Relaxed surfaces of BiScSe (P4/nmm)

Miller indices refer to the conventional cell with roughly a = 3.9 Å, c = 10.3 Å. A slab's termination, or an adsorbate's site, needn't be the most stable one. Unless it was free, the lattice is the bulk crystal's, which may come from another functional.

A (001) slab (4 Bi, 4 Sc and 4 Se atoms), relaxed in r2SCAN+rVV10 with the first 6 atoms held:
12
Lattice="3.8678 0 0 0 3.8678 0 0 0 32.2266" pbc="T T F"
Bi 0.967 0.967 13.253
Bi 2.901 2.901 14.668
Se 0.967 0.967 17.559
Sc 2.901 2.901 17.776
Sc 0.967 0.967 20.254
Se 2.901 2.901 20.471
Se 0.967 0.967 7.364
Sc 2.901 2.901 7.848
Sc 0.967 0.967 10.122
Se 2.901 2.901 10.476
Bi 0.967 0.967 23.367
Bi 2.901 2.901 24.868

A (110) slab (10 Bi, 10 Sc and 10 Se atoms), relaxed in r2SCAN+rVV10:
30
Lattice="5.47 0 0 0 10.1086 0 0 0 25.8399" pbc="T T F"
Bi 0 0.689 7.09
Bi 2.735 9.42 7.09
Se 2.735 3.711 7.451
Se 0 6.398 7.451
Sc 0 3.749 7.715
Sc 2.735 6.36 7.715
Bi 2.735 0.657 9.995
Bi 0 9.451 9.995
Sc 2.735 3.796 10.219
Sc 0 6.313 10.219
Se 0 3.584 10.276
Se 2.735 6.525 10.276
Bi 0 0.668 12.92
Se 2.735 3.571 12.92
Sc 0 3.812 12.92
Sc 2.735 6.297 12.92
Se 0 6.537 12.92
Bi 2.735 9.44 12.92
Se 0 3.584 15.564
Sc 2.735 3.796 15.621
Sc 0 6.313 15.621
Se 2.735 6.525 15.564
Bi 2.735 0.657 15.845
Bi 0 9.451 15.845
Sc 0 3.749 18.125
Sc 2.735 6.36 18.125
Se 2.735 3.711 18.389
Se 0 6.398 18.389
Bi 0 0.689 18.75
Bi 2.735 9.42 18.75
